Relaxed structures from a DFT study of Cl on O's site in amorphous In-Ga-Zn oxide (In:Ga:Zn = 1:4:1)

They can include metastable forms and reference structures, such as a clean host or a free molecule. Learned potentials proposed many of the starting structures, and made any amorphous part.

A periodic cell (ClGa48In12O101Zn12, charge +1), relaxed in r2SCAN:
174
Lattice="12.8 0 0 0 12.8 0 0 0 12.8" pbc="T T T"
O 8.575 12.776 0.052
O 5.477 0.112 0.242
O 7.466 4.593 0.154
Zn 11.965 5.672 0.27
O 11.097 10.738 0.308
O 4.928 3.952 0.385
O 2.704 5.96 0.356
O 8.461 9.874 0.356
Ga 5.371 2.012 0.537
O 12.768 3.858 0.456
O 11.772 1.25 0.611
O 9.596 2.99 0.59
In 7.003 11.418 0.598
Ga 1.621 10.668 0.701
Zn 1.699 7.617 0.847
Ga 2.694 0.811 1.163
Zn 8.683 1.417 1.24
O 10.329 5.568 1.215
Zn 1.469 4.651 1.33
O 10.8 8.354 1.332
Ga 4.324 8.842 1.319
O 7.876 6.824 1.476
Ga 9.824 9.979 1.623
O 2.88 11.86 1.628
O 6.831 2.224 1.705
O 2.555 9.184 1.677
In 4.244 5.396 1.762
O 0.383 6.454 1.765
O 5.732 9.993 1.77
Ga 7.081 4.135 1.929
O 4.121 1.683 1.985
O 4.992 7.285 2.002
O 1.505 1.861 2.125
Ga 10.094 3.978 2.057
Ga 9.589 7.127 2.073
Ga 12.497 1.784 2.206
O 0.543 11.084 2.432
Zn 6.783 8.034 2.475
O 7.139 12.122 2.583
O 2.638 4.42 2.894
O 8.761 8.838 2.91
O 10.103 11.338 2.89
O 9.321 1.225 3.072
O 11.458 3.147 3.092
O 8.555 4.144 3.068
O 5.706 4.615 3.076
In 5.715 0.934 3.212
Ga 12.399 6.982 3.336
Ga 2.152 11.528 3.288
Ga 11.86 11.462 3.449
O 12.12 0.588 3.604
Ga 6.075 10.659 3.579
O 10.572 6.609 3.667
Ga 8.562 12.412 3.818
In 2.67 2.405 3.913
O 0.161 8.629 3.903
O 4.927 12.004 4.128
O 6.194 8.861 4.175
Ga 10.649 1.379 4.329
Zn 8.204 2.873 4.447
O 3.151 7.342 4.404
O 2.838 10.259 4.4
O 2.172 0.157 4.536
Zn 12.451 4.132 4.456
Zn 2.335 5.596 4.489
Ga 1.936 8.687 4.532
O 4.669 2.353 4.611
O 7.279 1.15 4.66
O 0.393 5.886 4.66
Ga 8.704 9.319 4.688
O 7.699 10.937 4.768
Ga 5.226 4.268 4.858
O 0.986 2.877 5.079
O 10.496 9.632 5.068
O 12.477 11.22 5.199
Ga 9.934 6.646 5.406
In 4.973 7.796 5.431
O 9.8 12.713 5.376
O 9.93 2.465 5.64
O 5.906 5.938 5.618
O 8.435 7.689 5.648
O 3.517 4.542 5.686
Ga 12.18 9.135 5.667
O 6.78 3.556 5.779
Ga 0.845 12.555 5.819
In 3.745 11.584 5.859
O 9.169 5.088 6.065
O 1.123 8.72 6.245
In 5.952 1.596 6.307
O 11.391 7.362 6.302
O 5.36 10.342 6.414
Zn 10.41 11.048 6.391
O 11.947 4.376 6.485
Ga 7.347 5.197 6.501
Ga 8.955 0.983 6.733
Ga 12.668 6.126 6.846
Ga 7.071 11.1 6.801
Ga 0.34 2.782 6.856
O 4.313 0.462 6.973
O 0.062 0.942 6.953
O 8.599 10.012 6.999
O 1.893 11.507 6.959
O 7.358 0.099 7.087
Ga 10.116 3.732 7.101
O 3.811 8.347 7.115
O 1.694 6.225 7.223
Ga 2.954 4.828 7.427
Ga 8.038 8.316 7.412
Ga 2.112 8.012 7.645
O 11.902 9.984 7.594
O 6.31 7.857 7.737
O 8.734 2.48 7.855
O 1.73 3.457 7.914
Ga 5.165 9.331 8.074
Ga 0.814 10.685 8.2
O 11.651 2.649 8.332
O 7.343 5.363 8.334
Cl 10.101 12.391 8.292
O 5.818 2.219 8.391
O 10.197 4.883 8.62
O 9.184 7.55 8.603
O 6.514 10.586 8.599
Ga 4.432 0.977 8.715
O 12.427 6.988 8.658
O 3.973 5.333 8.815
In 11.017 8.488 8.781
Zn 5.661 6.209 8.87
O 1.646 9.241 8.973
In 12.125 0.758 9.176
Ga 7.46 2.272 9.262
Ga 8.81 5.864 9.352
O 0.57 11.955 9.514
O 2.946 1.651 9.569
Ga 11.437 3.996 9.591
Ga 1.547 3.177 9.761
O 4.551 8.889 9.756
Ga 6.766 11.773 9.942
O 0.3 4.633 9.989
O 5.002 12.579 9.984
O 7.767 0.624 10.053
Ga 0.457 6.459 10.214
O 2.167 7.053 10.416
O 8.484 11.075 10.515
O 7.747 3.497 10.611
O 0.393 1.951 10.672
O 10.452 9.028 10.732
In 2.681 9.087 10.847
O 5.625 5.756 10.94
O 10.944 0.233 11.033
Zn 1.702 12.542 10.978
Ga 3.673 2.309 11.145
O 10.735 3.386 11.147
O 2.675 3.822 11.1
In 3.55 5.724 11.146
Ga 9.131 12.714 11.122
O 9.061 5.801 11.159
O 7.367 8.222 11.19
Ga 5.691 8.967 11.202
O 5.469 2.352 11.401
Ga 8.756 9.486 11.356
O 5.99 10.797 11.549
Ga 6.184 4.121 11.633
O 2.968 11.046 11.612
O 12.254 6.894 11.667
Ga 4.491 12.076 11.723
Ga 9.077 4.028 11.898
Ga 12.099 2.573 12.117
O 3.014 0.908 12.154
O 4.288 8.46 12.286
In 11.78 8.848 12.338
Zn 7.73 6.65 12.373
O 1.051 9.168 12.395
O 0.75 12.106 12.618
Ga 11.748 12.338 12.592

A periodic cell (ClGa48In12O101Zn12, charge +1), relaxed in HSE06:
174
Lattice="12.8 0 0 0 12.8 0 0 0 12.8" pbc="T T T"
O 8.541 12.792 0.025
O 5.45 0.097 0.212
O 7.488 4.612 0.153
Zn 11.945 5.662 0.292
O 2.742 5.947 0.343
O 11.106 10.743 0.347
O 8.465 9.916 0.398
Ga 5.358 1.986 0.54
O 12.772 3.843 0.462
O 5.021 3.96 0.469
O 11.794 1.25 0.57
O 9.595 2.992 0.575
In 6.987 11.435 0.603
Zn 1.723 7.607 0.814
Ga 1.565 10.638 0.778
Ga 2.686 0.795 1.146
Zn 8.663 1.427 1.221
O 10.312 5.582 1.232
Zn 1.485 4.668 1.308
Ga 4.331 8.855 1.332
O 10.795 8.368 1.363
O 7.893 6.892 1.479
O 2.858 11.848 1.622
O 6.811 2.2 1.701
O 0.391 6.465 1.724
O 2.555 9.166 1.692
Ga 9.817 9.978 1.678
In 4.254 5.416 1.772
O 5.737 10.003 1.783
Ga 7.012 4.103 1.902
O 4.116 1.65 1.976
Ga 10.047 3.99 2.047
O 4.994 7.297 2.007
O 1.505 1.852 2.112
Ga 9.587 7.147 2.111
Ga 12.493 1.833 2.158
Zn 6.791 8.057 2.511
O 0.561 11.063 2.481
O 7.117 12.155 2.571
O 2.655 4.413 2.871
O 10.117 11.344 2.921
O 9.288 1.224 3.048
O 8.502 4.13 3.036
O 8.788 8.852 2.997
O 11.426 3.155 3.072
O 5.695 4.634 3.098
In 5.703 0.937 3.228
Ga 12.413 6.954 3.308
Ga 2.182 11.553 3.304
Ga 11.875 11.522 3.446
O 12.095 0.632 3.537
Ga 6.08 10.667 3.585
O 10.585 6.594 3.666
Ga 8.555 12.416 3.796
In 2.661 2.411 3.888
O 0.15 8.593 3.925
O 4.916 12.004 4.128
O 6.152 8.874 4.197
Ga 10.627 1.419 4.27
O 3.129 7.353 4.404
O 2.829 10.276 4.416
O 2.183 0.182 4.532
Zn 8.184 2.901 4.457
Zn 12.449 4.113 4.454
Zn 2.325 5.596 4.462
Ga 1.927 8.707 4.515
O 4.646 2.367 4.606
O 0.404 5.838 4.566
O 7.261 1.175 4.664
O 7.686 10.963 4.73
Ga 8.738 9.351 4.799
Ga 5.21 4.274 4.867
O 0.983 2.855 5.073
O 10.549 9.637 5.127
O 12.461 11.349 5.215
O 9.801 12.749 5.338
Ga 9.936 6.591 5.39
In 4.948 7.772 5.407
O 9.93 2.472 5.617
O 5.901 5.941 5.63
O 8.454 7.63 5.648
O 3.506 4.577 5.693
Ga 12.162 8.98 5.698
O 6.755 3.562 5.79
Ga 0.893 12.599 5.842
In 3.76 11.586 5.87
O 9.167 5.047 6.061
O 1.135 8.757 6.24
In 5.951 1.6 6.302
O 11.404 7.279 6.297
Zn 10.684 11.188 6.275
O 11.965 4.367 6.513
Ga 7.346 5.197 6.497
O 5.342 10.36 6.452
Ga 8.943 0.964 6.704
Ga 7.065 11.087 6.788
Ga 0.353 2.788 6.853
O 8.522 9.927 6.861
O 4.317 0.478 6.961
O 0.115 0.959 6.999
Ga 12.611 6.084 7.019
O 1.914 11.515 6.962
O 7.355 0.084 7.066
Ga 10.114 3.695 7.105
O 3.835 8.319 7.108
O 1.645 6.244 7.26
Ga 2.931 4.857 7.422
Ga 8.024 8.262 7.4
Ga 2.129 8.025 7.615
O 11.938 9.946 7.615
O 8.74 2.45 7.84
O 6.311 7.825 7.773
O 1.721 3.482 7.913
Ga 5.188 9.308 8.079
Ga 0.839 10.671 8.192
Cl 10.121 12.338 8.237
O 11.618 2.63 8.327
O 7.367 5.369 8.327
O 5.836 2.215 8.38
O 10.207 4.873 8.605
O 9.2 7.572 8.61
O 6.559 10.555 8.596
Ga 4.444 0.987 8.702
O 12.36 7.008 8.724
O 3.944 5.358 8.811
In 10.993 8.553 8.847
Zn 5.665 6.179 8.876
O 1.682 9.233 8.962
In 12.119 0.747 9.166
Ga 7.472 2.255 9.252
Ga 8.837 5.875 9.333
O 2.966 1.681 9.538
O 0.56 11.946 9.495
Ga 11.433 3.973 9.585
Ga 1.543 3.188 9.749
O 4.566 8.884 9.761
Ga 6.794 11.758 9.919
O 7.796 0.603 10.017
O 0.288 4.651 9.959
O 5.04 12.588 9.952
Ga 0.432 6.47 10.255
O 2.139 7.061 10.474
O 8.506 11.063 10.515
O 0.371 1.977 10.635
O 7.729 3.455 10.628
O 10.449 9.037 10.79
In 2.696 9.089 10.845
O 5.591 5.718 10.935
O 10.947 0.202 11.015
Zn 1.692 12.467 10.983
Ga 3.642 2.293 11.138
O 10.737 3.392 11.144
O 2.661 3.818 11.101
In 3.531 5.712 11.112
O 9.056 5.78 11.136
Ga 9.134 12.705 11.116
O 7.375 8.235 11.238
Ga 5.699 8.974 11.208
O 5.422 2.374 11.434
Ga 8.75 9.504 11.408
O 6.016 10.801 11.532
O 2.999 11.052 11.515
Ga 6.186 4.12 11.657
O 12.236 6.904 11.7
Ga 4.512 12.062 11.671
Ga 9.066 4.016 11.883
O 2.975 0.906 12.14
Ga 12.105 2.582 12.099
O 4.291 8.506 12.296
Zn 7.776 6.65 12.39
In 11.779 8.851 12.386
O 1.049 9.177 12.41
O 0.746 12.062 12.629
Ga 11.75 12.328 12.582

A periodic cell (Ga48In12O102Zn12), relaxed in r2SCAN:
174
Lattice="12.8 0 0 0 12.8 0 0 0 12.8" pbc="T T T"
O 8.546 0.011 0.014
O 7.452 4.6 0.181
O 5.465 0.107 0.272
O 0.024 3.913 0.332
Zn 11.959 5.685 0.271
O 11.1 10.76 0.297
O 4.896 3.934 0.376
O 2.7 5.965 0.361
O 8.478 9.905 0.369
Ga 5.365 2.006 0.545
O 11.771 1.262 0.603
O 9.57 2.992 0.618
Ga 1.676 10.707 0.625
In 7.009 11.434 0.617
Zn 1.7 7.628 0.872
Ga 2.671 0.831 1.173
O 10.316 5.594 1.208
Zn 8.733 1.379 1.295
Zn 1.452 4.648 1.348
O 10.812 8.379 1.334
Ga 4.332 8.841 1.338
O 7.895 6.883 1.476
Ga 9.849 10.014 1.636
O 2.897 11.881 1.622
O 6.831 2.197 1.709
O 2.563 9.209 1.661
In 4.24 5.387 1.761
O 0.376 6.468 1.785
O 5.744 9.994 1.768
O 4.104 1.698 1.997
Ga 7.095 4.092 1.956
O 4.986 7.276 2.022
O 1.474 1.863 2.129
Ga 10.098 4.002 2.065
Ga 9.606 7.156 2.083
Ga 12.457 1.781 2.233
O 0.548 11.121 2.382
Zn 6.786 8.034 2.494
O 7.168 12.097 2.626
O 2.634 4.424 2.897
O 8.81 8.869 2.945
O 10.138 11.316 2.947
O 11.566 3.272 2.955
O 9.365 1.212 3.135
O 8.561 4.139 3.084
O 5.702 4.596 3.073
In 5.689 0.935 3.218
Ga 2.142 11.513 3.27
Ga 12.395 6.989 3.365
Ga 11.893 11.471 3.455
Ga 6.096 10.65 3.586
O 12.113 0.606 3.655
O 10.561 6.637 3.69
In 2.66 2.405 3.917
O 0.12 8.65 3.932
Ga 8.493 12.489 3.963
O 4.945 11.99 4.136
O 6.158 8.855 4.153
O 3.106 7.342 4.403
O 2.835 10.252 4.393
O 2.209 0.16 4.517
Ga 10.646 1.291 4.497
Zn 8.309 2.853 4.511
Zn 12.365 4.112 4.506
Zn 2.309 5.576 4.506
O 7.253 1.153 4.637
O 4.665 2.351 4.632
Ga 1.903 8.698 4.553
O 0.369 5.887 4.687
Ga 8.809 9.406 4.695
Ga 5.236 4.252 4.862
O 7.693 10.928 4.853
O 0.998 2.925 5.088
O 12.638 11.173 5.135
O 10.477 9.829 5.316
Ga 9.927 6.69 5.439
In 4.942 7.788 5.404
O 10.133 2.744 5.451
O 9.727 12.791 5.513
O 5.919 5.947 5.606
O 3.533 4.561 5.697
O 8.468 7.797 5.666
Ga 12.185 9.253 5.71
O 6.802 3.556 5.778
Ga 0.887 12.555 5.807
In 3.762 11.573 5.852
O 9.156 5.156 6.121
In 6.027 1.588 6.325
O 11.389 7.416 6.318
O 1.117 8.728 6.275
O 5.337 10.268 6.406
O 11.987 4.416 6.544
Ga 7.334 5.196 6.523
Ga 12.681 6.163 6.814
O 0.04 0.939 6.878
Ga 0.343 2.778 6.861
Ga 7.017 11.056 6.855
Zn 10.316 11.062 6.851
O 4.375 0.436 6.974
O 1.934 11.528 6.978
Ga 10.141 3.718 7.067
O 3.816 8.269 7.133
O 7.33 0.041 7.156
Ga 9.055 0.701 7.185
O 1.703 6.218 7.226
O 8.561 10.054 7.237
Ga 2.953 4.817 7.439
Ga 8.05 8.316 7.452
Ga 2.104 7.998 7.668
O 11.94 10.003 7.681
O 8.755 2.433 7.814
O 6.333 7.834 7.795
O 1.75 3.423 7.919
Ga 5.133 9.271 8.092
O 10.26 12.528 8.144
Ga 0.861 10.709 8.232
O 11.64 2.61 8.302
O 5.822 2.229 8.397
O 7.322 5.313 8.362
O 10.172 4.821 8.632
O 9.204 7.5 8.607
O 6.365 10.605 8.633
Ga 4.446 0.961 8.712
O 12.46 6.998 8.658
O 3.975 5.313 8.83
In 11.027 8.461 8.803
Zn 5.656 6.206 8.899
In 11.911 0.618 9.047
O 1.704 9.261 8.981
Ga 7.464 2.299 9.259
Ga 8.806 5.821 9.357
O 0.553 11.994 9.493
O 2.949 1.605 9.578
Ga 11.423 3.929 9.581
Ga 1.52 3.122 9.754
O 4.545 8.81 9.783
O 7.798 0.619 9.976
O 0.279 4.596 9.972
Ga 6.741 11.777 9.954
O 5.005 12.619 10.038
Ga 0.444 6.42 10.22
O 2.151 7.035 10.417
O 8.456 11.065 10.491
O 0.373 1.886 10.639
O 7.751 3.495 10.624
O 10.442 9.031 10.741
In 2.684 9.07 10.869
Zn 1.643 12.706 10.933
O 10.927 0.192 11
O 5.615 5.75 10.959
Ga 3.695 2.309 11.132
O 10.724 3.339 11.148
O 2.668 3.799 11.07
In 3.533 5.704 11.145
Ga 9.126 12.699 11.08
O 9.061 5.781 11.169
O 7.372 8.226 11.215
Ga 5.691 8.963 11.22
O 5.488 2.347 11.404
Ga 8.753 9.499 11.37
O 5.973 10.796 11.569
O 2.942 11.044 11.647
Ga 6.182 4.122 11.655
O 12.237 6.902 11.655
Ga 4.463 12.075 11.757
Ga 9.082 4.011 11.917
Ga 12.137 2.567 12.093
O 3.024 0.929 12.167
O 4.293 8.457 12.308
In 11.784 8.862 12.338
Zn 7.749 6.645 12.385
O 1.052 9.169 12.389
O 0.758 12.144 12.581
Ga 11.756 12.353 12.57

A periodic cell (Ga48In12O102Zn12), relaxed in HSE06:
174
Lattice="12.8 0 0 0 12.8 0 0 0 12.8" pbc="T T T"
O 8.513 0.023 0.003
O 7.461 4.598 0.179
O 5.438 0.091 0.251
O 0.028 3.912 0.325
Zn 11.953 5.683 0.28
O 11.12 10.759 0.311
O 4.944 3.931 0.435
O 2.724 5.952 0.353
O 8.48 9.947 0.378
O 11.803 1.26 0.581
Ga 5.347 1.984 0.551
O 9.569 2.986 0.601
In 6.991 11.446 0.625
Ga 1.539 10.653 0.785
Zn 1.709 7.603 0.852
Ga 2.662 0.791 1.157
O 10.314 5.594 1.221
Zn 8.706 1.39 1.288
Zn 1.461 4.656 1.331
O 10.799 8.384 1.326
Ga 4.314 8.86 1.352
O 7.903 6.907 1.471
Ga 9.85 10.018 1.641
O 2.856 11.842 1.627
O 6.806 2.18 1.715
O 2.539 9.17 1.709
In 4.245 5.394 1.765
O 0.375 6.468 1.781
O 5.733 10.001 1.78
Ga 7.057 4.073 1.94
O 4.093 1.652 1.991
Ga 10.081 3.995 2.05
O 4.977 7.283 1.994
O 1.475 1.825 2.135
Ga 9.606 7.16 2.087
Ga 12.457 1.78 2.222
Zn 6.775 8.039 2.491
O 0.546 11.097 2.455
O 7.14 12.104 2.631
O 11.552 3.26 2.94
O 2.641 4.418 2.885
O 8.814 8.872 2.95
O 10.141 11.305 2.957
O 9.338 1.201 3.126
O 8.537 4.115 3.054
O 5.7 4.617 3.084
In 5.668 0.931 3.232
Ga 2.162 11.539 3.312
Ga 12.402 6.978 3.368
Ga 11.874 11.477 3.504
O 12.087 0.608 3.639
Ga 6.084 10.65 3.593
O 10.566 6.646 3.687
In 2.651 2.406 3.902
O 0.127 8.636 3.943
Ga 8.463 12.499 3.969
O 4.93 11.987 4.143
O 6.127 8.855 4.156
O 3.104 7.346 4.413
O 2.835 10.266 4.419
O 2.203 0.172 4.54
Ga 10.62 1.3 4.47
Zn 8.3 2.864 4.508
Zn 12.364 4.098 4.497
Zn 2.307 5.574 4.494
Ga 1.909 8.708 4.541
O 7.232 1.161 4.634
O 4.646 2.363 4.62
O 0.371 5.866 4.665
Ga 8.829 9.419 4.692
O 7.69 10.924 4.843
Ga 5.23 4.256 4.863
O 1.003 2.922 5.082
O 12.632 11.192 5.172
O 10.498 9.832 5.311
O 10.136 2.753 5.434
Ga 9.933 6.69 5.432
In 4.939 7.767 5.397
O 9.712 0.008 5.499
O 5.925 5.946 5.612
O 3.537 4.586 5.704
O 8.49 7.81 5.663
Ga 12.19 9.229 5.717
O 6.793 3.558 5.775
Ga 0.904 12.553 5.842
In 3.777 11.575 5.878
O 9.157 5.161 6.118
In 6.035 1.593 6.322
O 11.407 7.403 6.299
O 1.132 8.751 6.268
O 5.343 10.292 6.434
O 11.995 4.415 6.546
Ga 7.337 5.191 6.522
Ga 12.671 6.157 6.844
O 0.09 0.95 6.913
Ga 0.355 2.785 6.856
Ga 7.026 11.059 6.859
Zn 10.34 11.059 6.853
O 4.389 0.453 6.966
O 1.95 11.52 6.999
O 7.34 0.042 7.145
Ga 10.15 3.712 7.061
O 3.843 8.269 7.125
Ga 9.065 0.698 7.182
O 1.69 6.239 7.236
O 8.571 10.059 7.213
Ga 2.943 4.837 7.436
Ga 8.067 8.323 7.443
Ga 2.127 8.015 7.641
O 11.942 9.975 7.697
O 8.764 2.431 7.8
O 6.359 7.835 7.796
O 1.745 3.448 7.918
Ga 5.161 9.26 8.098
O 10.296 12.544 8.117
Ga 0.862 10.692 8.236
O 11.63 2.611 8.287
O 5.848 2.241 8.378
O 7.332 5.322 8.358
O 10.175 4.812 8.624
O 9.22 7.511 8.601
O 6.401 10.587 8.64
Ga 4.467 0.989 8.7
O 12.428 6.993 8.675
O 3.956 5.346 8.825
In 11.028 8.47 8.842
Zn 5.662 6.197 8.91
In 11.927 0.631 9.05
O 1.71 9.242 8.976
Ga 7.483 2.297 9.247
Ga 8.823 5.829 9.338
O 2.975 1.638 9.55
O 0.527 11.976 9.487
Ga 11.429 3.921 9.572
Ga 1.518 3.127 9.747
O 4.563 8.787 9.783
O 7.841 0.618 9.95
Ga 6.78 11.783 9.933
O 0.276 4.608 9.963
O 5.072 12.658 10.006
Ga 0.436 6.428 10.227
O 2.133 7.049 10.472
O 8.482 11.07 10.489
O 0.346 1.914 10.605
O 7.729 3.467 10.638
O 10.435 9.03 10.765
In 2.692 9.086 10.867
Zn 1.668 12.553 10.943
O 10.932 0.183 11.002
O 5.583 5.721 10.966
Ga 3.664 2.292 11.134
O 10.724 3.35 11.142
O 2.66 3.796 11.069
In 3.513 5.692 11.118
O 9.044 5.764 11.148
Ga 9.133 12.703 11.09
O 7.368 8.243 11.247
Ga 5.691 8.984 11.222
O 5.447 2.358 11.433
Ga 8.745 9.514 11.389
O 2.984 11.085 11.443
O 6.002 10.81 11.55
Ga 6.173 4.114 11.676
O 12.237 6.911 11.665
Ga 4.495 12.073 11.691
Ga 9.07 3.998 11.899
Ga 12.14 2.576 12.079
O 2.991 0.923 12.159
O 4.277 8.542 12.317
In 11.779 8.858 12.348
Zn 7.765 6.64 12.386
O 1.048 9.182 12.422
O 0.763 12.086 12.613
Ga 11.768 12.35 12.56

A periodic cell (ClGa48In12O101Zn12, charge -1), relaxed in r2SCAN:
174
Lattice="12.8 0 0 0 12.8 0 0 0 12.8" pbc="T T T"
O 7.665 4.555 0.159
Zn 11.978 5.607 0.287
O 2.731 5.848 0.331
O 8.465 9.883 0.279
O 11.13 10.678 0.277
O 5.521 0.111 0.353
O 12.795 3.792 0.526
O 11.922 1.138 0.569
Ga 5.333 1.996 0.554
O 9.712 2.899 0.57
O 5.254 4.044 0.636
Ga 1.782 10.652 0.558
In 7.023 11.436 0.575
Zn 1.719 7.563 0.768
Ga 2.77 0.871 1.197
Zn 8.662 1.396 1.2
O 10.327 5.505 1.221
O 7.835 6.885 1.343
O 10.772 8.277 1.263
Ga 4.314 8.843 1.25
Zn 1.477 4.628 1.39
Ga 9.838 9.909 1.534
O 2.545 9.138 1.651
O 5.746 9.991 1.729
O 2.872 11.913 1.65
O 6.835 2.162 1.757
In 4.239 5.447 1.842
O 0.388 6.432 1.763
Ga 6.932 4.089 1.867
Ga 9.542 7.07 2.007
O 4.159 1.738 2.094
Ga 10.028 3.918 2.061
O 4.927 7.341 2.143
Ga 12.505 1.777 2.187
O 1.521 1.876 2.151
O 0.515 11.127 2.288
Zn 6.76 8.079 2.372
O 7.195 12.111 2.606
O 8.744 8.817 2.846
O 10.14 11.249 2.813
O 2.651 4.44 2.941
O 9.297 1.125 3.014
O 8.464 4.156 3.011
O 11.424 3.11 3.095
O 5.683 4.621 3.202
Ga 2.069 11.523 3.227
Ga 12.339 6.972 3.314
In 5.83 1.026 3.36
Ga 11.882 11.461 3.366
Ga 6.122 10.695 3.534
O 12.082 0.58 3.573
O 10.495 6.617 3.647
Ga 8.733 12.238 3.708
O 0.038 8.645 3.841
In 2.694 2.401 3.93
O 6.273 8.892 4.131
O 5.006 12.044 4.133
Ga 10.595 1.397 4.284
O 2.801 10.238 4.312
O 3.057 7.373 4.406
O 2.177 0.12 4.507
Zn 12.417 4.082 4.484
Zn 2.266 5.606 4.535
Ga 1.811 8.704 4.454
Zn 8.088 3.174 4.583
O 0.318 5.864 4.639
Ga 8.589 9.269 4.622
O 4.638 2.335 4.786
O 7.718 10.945 4.789
O 7.296 1.419 4.923
Ga 5.173 4.382 4.963
O 1.06 2.967 5.108
O 10.334 9.67 5.125
O 12.541 11.137 5.062
In 4.878 7.946 5.344
O 9.746 12.715 5.32
Ga 9.899 6.689 5.405
O 9.885 2.549 5.537
O 3.494 4.641 5.745
O 5.859 6.121 5.653
O 8.393 7.724 5.722
Ga 12.074 9.253 5.696
In 3.727 11.547 5.737
Ga 0.822 12.478 5.761
O 6.629 3.707 5.977
O 9.092 5.122 6.039
O 1.029 8.742 6.16
O 11.364 7.34 6.293
O 5.322 10.22 6.311
Ga 8.648 1.059 6.415
O 11.917 4.324 6.516
In 5.728 1.719 6.62
Ga 7.278 5.37 6.557
Zn 10.126 10.975 6.585
O 0.031 0.951 6.738
Ga 6.902 11.155 6.838
Ga 0.408 2.763 6.897
Ga 12.615 6.099 6.856
O 1.911 11.508 6.939
Ga 10.038 3.738 7.039
O 7.176 0.15 7.131
O 4.271 0.25 7.102
O 3.724 8.4 7.126
O 1.637 6.299 7.218
O 8.395 10.105 7.232
Ga 2.937 4.952 7.488
Ga 8.041 8.344 7.506
O 11.669 9.98 7.496
Ga 1.983 8.136 7.594
O 8.625 2.512 7.708
O 1.792 3.516 7.939
O 6.325 7.954 7.933
Ga 5.069 9.34 8.087
Cl 9.961 12.637 8.201
O 11.919 2.497 8.429
O 7.402 5.447 8.377
Ga 1.018 11.067 8.53
O 10.245 4.716 8.643
O 9.264 7.506 8.568
O 6.074 10.892 8.578
O 5.747 2.444 8.685
O 12.341 6.828 8.707
O 4.023 5.555 8.781
In 11.093 8.486 8.761
Ga 3.653 12.721 8.776
In 12.258 0.443 9.007
Zn 5.749 6.308 8.974
O 1.368 9.246 8.977
Ga 7.544 2.34 9.253
O 2.901 1.515 9.409
Ga 8.929 5.825 9.356
Ga 11.604 3.889 9.564
O 2.48 11.614 9.648
Ga 1.755 3.082 9.816
O 4.482 8.939 9.788
Ga 6.674 11.894 9.98
O 7.752 0.686 10.072
Ga 4.49 2.221 10.143
O 0.46 4.541 10.105
O 4.947 0.079 10.175
Ga 0.499 6.396 10.231
O 8.423 11.088 10.4
O 2.179 7.066 10.458
O 7.918 3.572 10.562
O 3.27 3.665 10.715
O 10.465 9.043 10.701
O 0.578 1.882 10.785
In 2.62 9.188 10.765
O 10.98 0.144 10.976
Zn 1.761 0.219 11.01
O 5.736 5.75 10.995
Ga 9.158 12.692 11.041
In 3.614 5.708 11.084
O 7.352 8.274 11.086
O 10.874 3.395 11.16
O 9.172 5.841 11.162
Ga 5.66 9.024 11.219
Ga 8.75 9.515 11.266
O 5.668 2.422 11.544
O 5.978 10.862 11.522
Ga 6.352 4.145 11.687
O 12.261 6.818 11.672
Ga 9.222 4.042 11.907
Ga 4.397 12.148 11.894
Ga 12.197 2.517 12.123
O 3.259 10.712 12.111
O 3.17 0.889 12.219
Zn 7.715 6.671 12.242
O 4.42 8.228 12.298
In 11.802 8.792 12.295
O 1.066 9.088 12.343
O 0.789 11.897 12.269
Ga 11.822 12.247 12.504
O 8.6 12.758 12.786
